Relaxed crystal structures

Pb3(BO3)2 (P-1), relaxed in r2SCAN:
{"group": "P-1", "cell": {"a": 7.179, "b": 6.713, "c": 7.047, "alpha": 79.3, "beta": 82.84, "gamma": 89.55}, "sites": [["Pb", "2i", 0.6344, 0.9022, 0.2543], ["Pb", "2i", 0.2542, 0.5822, 0.9933], ["Pb", "2i", 0.8844, 0.2579, 0.5276], ["B", "2i", 0.4471, 0.3506, 0.3712], ["B", "2i", 0.1233, 0.0917, 0.1657], ["O", "2i", 0.4797, 0.4971, 0.2023], ["O", "2i", 0.2811, 0.3384, 0.4893], ["O", "2i", 0.5883, 0.2145, 0.4178], ["O", "2i", 0.9551, 0.053, 0.292], ["O", "2i", 0.2613, 0.9498, 0.1921], ["O", "2i", 0.1461, 0.2602, 1.0197]]}
